Relaxed structures: Pm-3n Nb3Au(111) on Fm-3m Cu(111)

1 cell of Nb3Au(111) on 9 of Cu(111), with [1-10] along [10-1]; the film is strained by +2.9% and +2.9% in the plane and −4.1% along its normal. The learned potential PET-MAD placed the film on the substrate, for up to three pairs of terminations. DFT then relaxed up to 6 Å on each side of the interface, with the rest of the substrate held and the rest of the film rigid, and the same atoms of each slab alone.

The interface (8 Au, 54 Cu and 24 Nb atoms), relaxed in r2SCAN+rVV10:
86
Lattice="7.5718 0 0 -3.7859 6.5574 0 0 0 35.84" pbc="T T F"
Cu 1.262 0.724 6.62
Cu 3.786 0.724 6.62
Cu 6.31 0.724 6.62
Cu 0.001 2.909 6.62
Cu 2.524 2.909 6.62
Cu 5.048 2.909 6.62
Cu -1.261 5.095 6.62
Cu 1.262 5.095 6.62
Cu 3.786 5.095 6.62
Cu 0 1.452 8.647
Cu 2.524 1.452 8.647
Cu 5.048 1.452 8.647
Cu -1.262 3.638 8.647
Cu 1.262 3.638 8.647
Cu 3.786 3.638 8.647
Cu -2.524 5.824 8.647
Cu 0 5.824 8.647
Cu 2.524 5.824 8.647
Cu 0.005 0.002 10.68
Cu 2.529 0.002 10.68
Cu 5.053 0.002 10.68
Cu -1.257 2.188 10.68
Cu 1.267 2.188 10.68
Cu 3.791 2.188 10.68
Cu -2.519 4.374 10.68
Cu 0.005 4.374 10.68
Cu 2.529 4.374 10.68
Cu 3.809 0.726 12.726
Cu 0.011 2.911 12.718
Cu 2.521 2.902 12.723
Cu 5.05 2.928 12.725
Cu -1.26 5.098 12.718
Cu 1.271 5.107 12.719
Cu 3.788 5.106 12.749
Cu 1.269 0.721 12.751
Cu 6.323 0.733 12.751
Cu 2.591 1.408 14.773
Cu 0.009 1.466 14.811
Cu 5.066 1.54 14.781
Cu -1.218 3.621 14.753
Cu 3.711 3.619 14.766
Cu 1.266 3.688 14.753
Cu -2.512 5.818 14.812
Cu -0.034 5.809 14.758
Cu 2.516 5.83 14.811
Cu 4.912 0.107 16.647
Cu 1.433 2.253 16.638
Cu 5.024 4.177 16.635
Cu -3.777 6.55 16.844
Cu 0.004 4.371 16.886
Cu 2.525 0.024 17.091
Cu 6.302 2.163 17.108
Cu 2.556 4.353 17.097
Cu 3.797 2.176 17.878
Nb 0.748 1.624 18.921
Nb -2.706 5.095 18.917
Nb 2.031 6.349 18.923
Au 0.022 4.357 19.467
Nb 2.875 0.587 20.032
Nb 5.648 2.154 20.026
Nb 2.9 3.77 20.026
Au -3.764 6.543 21.084
Nb 1.038 2.725 21.573
Nb -1.903 4.293 21.573
Nb 0.925 6.051 21.575
Au 3.806 2.17 22.318
Nb -0.951 1.704 23.056
Nb 2.802 4.841 23.056
Nb -1.792 6.524 23.06
Au 0.02 4.356 23.775
Nb 4.808 0.453 24.478
Nb 1.809 2.16 24.483
Nb 4.791 3.9 24.48
Au -3.771 6.537 25.225
Nb -0.928 2.678 25.993
Nb 1.939 4.375 25.993
Nb -0.961 6.015 25.991
Au 3.805 2.17 26.424
Nb 5.605 0.116 27.387
Nb 1.121 1.636 27.386
Nb 4.679 4.765 27.387
Au 0.015 4.355 28.144
Nb 3.086 0.53 28.619
Nb 5.57 2.375 28.621
Nb 2.741 3.615 28.619
Au -3.773 6.545 29.301

The strained slab of Pm-3n Nb3Au(111) alone (8 Au and 24 Nb atoms), relaxed in r2SCAN+rVV10:
32
Lattice="7.5718 0 0 -3.7859 6.5574 0 0 0 24" pbc="T T F"
Nb 0.613 1.609 6.784
Nb -2.651 5.209 6.782
Nb 2.101 6.228 6.782
Au 0.019 4.349 7.191
Nb 2.74 0.554 8.01
Nb 5.735 2.038 8.014
Nb 2.95 3.891 8.009
Au -3.763 6.533 8.962
Nb 0.986 2.696 9.376
Nb -1.886 4.34 9.377
Nb 0.973 6.008 9.379
Au 3.806 2.164 10.217
Nb -0.955 1.698 10.916
Nb 2.806 4.829 10.917
Nb -1.79 6.521 10.919
Au 0.022 4.349 11.644
Nb 4.809 0.445 12.347
Nb 4.793 3.892 12.348
Nb 1.81 2.152 12.352
Au -3.769 6.53 13.094
Nb -0.926 2.67 13.861
Nb 1.94 4.367 13.862
Nb -0.96 6.007 13.86
Au 3.806 2.162 14.293
Nb 5.606 0.108 15.255
Nb 1.122 1.628 15.255
Nb 4.68 4.757 15.256
Au 0.017 4.347 16.012
Nb 3.087 0.523 16.488
Nb 5.571 2.367 16.49
Nb 2.742 3.607 16.487
Au -3.772 6.537 17.17

The interface (8 Au, 54 Cu and 24 Nb atoms), relaxed in r2SCAN+rVV10:
86
Lattice="7.5718 0 0 -3.7859 6.5574 0 0 0 35.84" pbc="T T F"
Cu 1.262 0.724 6.792
Cu 3.786 0.724 6.792
Cu 6.31 0.724 6.792
Cu 0.001 2.909 6.792
Cu 2.524 2.909 6.792
Cu 5.048 2.909 6.792
Cu -1.261 5.095 6.792
Cu 1.262 5.095 6.792
Cu 3.786 5.095 6.792
Cu 0 1.452 8.82
Cu 2.524 1.452 8.82
Cu 5.048 1.452 8.82
Cu -1.262 3.638 8.82
Cu 1.262 3.638 8.82
Cu 3.786 3.638 8.82
Cu -2.524 5.824 8.82
Cu 0 5.824 8.82
Cu 2.524 5.824 8.82
Cu 0.005 0.002 10.852
Cu 2.529 0.002 10.852
Cu 5.053 0.002 10.852
Cu -1.257 2.188 10.852
Cu 1.267 2.188 10.852
Cu 3.791 2.188 10.852
Cu -2.519 4.374 10.852
Cu 0.005 4.374 10.852
Cu 2.529 4.374 10.852
Cu 1.266 0.739 12.936
Cu 3.774 0.748 12.886
Cu 6.313 0.756 12.866
Cu 0.005 2.928 12.943
Cu 5.049 2.946 12.912
Cu -1.261 5.091 12.891
Cu 1.256 5.088 12.87
Cu 3.815 5.089 12.88
Cu 2.535 2.923 12.958
Cu 2.554 5.808 14.778
Cu 5.019 1.529 14.88
Cu -0.035 5.841 14.868
Cu -0.031 1.478 14.974
Cu 2.498 1.466 15.044
Cu -1.288 3.636 15.045
Cu 1.284 3.673 15.023
Cu -2.476 5.804 14.959
Cu 3.773 3.695 15.091
Cu 1.378 6.536 16.635
Cu 3.75 6.417 16.808
Cu -0.018 4.473 16.935
Cu 3.781 2.172 17.042
Cu 1.134 2.205 17.108
Cu 2.39 0.035 17.238
Cu 6.245 2.124 17.191
Cu 5.037 4.34 17.292
Cu 2.458 4.398 17.787
Au 0.633 6.357 18.871
Nb 0.004 0.418 19.265
Nb -0.25 3.461 19.304
Nb 2.512 2.116 19.362
Au 4.509 4.182 19.889
Nb 5.559 1.482 20.652
Nb 1.69 4.637 20.678
Nb -1.273 6.405 20.747
Au 0.724 1.997 21.552
Nb 3.596 2.504 22.087
Nb -1.152 4.188 22.081
Nb 3.529 5.832 22.066
Au 0.729 6.364 22.858
Nb 1.68 0.289 23.593
Nb 6.339 2.011 23.588
Nb 1.714 3.671 23.59
Au 4.512 4.185 24.313
Nb 3.506 1.536 25.013
Nb -0.266 4.633 25.016
Nb 2.718 6.378 25.01
Au 0.728 1.992 25.748
Nb 5.499 2.545 26.542
Nb 2.597 4.15 26.542
Nb -2.134 5.849 26.542
Au 0.727 6.371 26.925
Nb 7.199 0.414 27.958
Nb 2.637 1.836 27.961
Nb -0.096 3.74 27.959
Au 4.511 4.18 28.739
Nb 5.163 1.426 29.127
Nb 1.796 4.987 29.125
Nb -1.01 6.132 29.125

The strained slab of Pm-3n Nb3Au(111) alone (8 Au and 24 Nb atoms), relaxed in r2SCAN+rVV10:
32
Lattice="7.5718 0 0 -3.7859 6.5574 0 0 0 24" pbc="T T F"
Au 0.72 6.395 6.801
Nb 0.038 0.388 7.462
Nb 2.47 2.247 7.458
Nb -0.357 3.425 7.46
Au 4.502 4.208 7.919
Nb 5.593 1.495 8.724
Nb 1.611 4.619 8.721
Nb -1.26 6.508 8.724
Au 0.72 2.022 9.639
Nb 3.563 2.548 10.104
Nb -1.159 4.223 10.097
Nb 3.537 5.854 10.098
Au 0.719 6.392 10.904
Nb 1.691 0.314 11.628
Nb 6.329 2.033 11.633
Nb 1.712 3.715 11.63
Au 4.508 4.209 12.352
Nb 2.715 6.402 13.05
Nb 3.503 1.561 13.052
Nb -0.27 4.657 13.056
Au 0.725 2.016 13.788
Nb 5.496 2.569 14.582
Nb 2.594 4.174 14.582
Nb -2.137 5.873 14.582
Au 0.724 6.395 14.965
Nb 7.196 0.438 15.998
Nb 2.633 1.86 16.001
Nb -0.099 3.764 15.999
Au 4.508 4.204 16.779
Nb 5.16 1.45 17.167
Nb 1.793 5.011 17.165
Nb -1.014 6.156 17.165
